Relaxed structures from a DFT study of gaseous SnOBr2; name: dibromooxotin

They can include metastable forms and fragments. An ion may have rearranged or come apart. Learned potentials proposed many of the starting structures.

The neutral form of SnOBr2 (2 Br, 1 O and 1 Sn atoms, singlet), relaxed in ωB97X-D3(BJ):
4
pbc="F F F"
Sn 0.075 -0.175 -0.213
O 0.554 -1.28 -1.563
Br -0.05 2.242 -0.26
Br -0.58 -0.787 2.036

The cation of SnOBr2 (2 Br, 1 O and 1 Sn atoms, charge +1, doublet), relaxed in ωB97X-D3(BJ):
4
pbc="F F F"
Sn -0.004 -0.024 -0.031
O -0.036 -1.224 -1.549
Br 0.018 2.276 -0.515
Br 0.022 -1.028 2.095

The anion of SnOBr2 (2 Br, 1 O and 1 Sn atoms, charge -1, doublet), relaxed in ωB97X-D3(BJ):
4
pbc="F F F"
Sn -0.556 -0.218 -0.391
O 0.617 -1.217 -1.48
Br 0.188 2.259 -0.239
Br -0.248 -0.824 2.109
